Relaxed surfaces of HgAl2S2 (R-3m)

Miller indices refer to the conventional cell with roughly a = 3.6 Å, c = 33.1 Å. A slab's termination, or an adsorbate's site, needn't be the most stable one. Unless it was free, the lattice is the bulk crystal's, which may come from another functional.

A (0001) slab (2 Al, 1 Hg and 2 S atoms), relaxed in r2SCAN+rVV10 with the first 2 atoms held:
5
Lattice="3.5611 0 0 -1.7805 3.084 0 0 0 22.0044" pbc="T T F"
S 0 2.056 10.204
Al 1.781 1.028 11.278
Hg 0 0 7.131
Al 1.781 1.028 13.862
S 0 0 14.913

A (0001) slab (4 Al, 2 Hg and 4 S atoms), relaxed in r2SCAN+rVV10:
10
Lattice="3.5611 0 0 0 6.168 0 0 0 25.1382" pbc="T T F"
Hg 0 6.101 7.1
S 0 2.063 10.224
S 1.781 5.142 10.227
Al 1.781 1.032 11.275
Al 0 4.117 11.278
Al 1.781 1.024 13.863
Al 0 4.107 13.86
S 1.781 3.082 14.911
S 0 6.161 14.914
Hg 0 2.123 18.038

A (0001) slab (4 Al, 2 Hg and 4 S atoms), relaxed in r2SCAN+rVV10 with the first 7 atoms held:
10
Lattice="3.5611 0 0 -1.7805 3.084 0 0 0 33.0026" pbc="T T F"
S 0 2.056 10.204
Al 1.781 1.028 11.278
Al 1.781 1.028 13.86
S 0 0 14.934
Hg 0 2.056 18.068
S 1.781 1.028 21.202
Al 0 0 22.276
Hg 0 0 7.131
Al 0 0 24.86
S 0 2.056 25.911
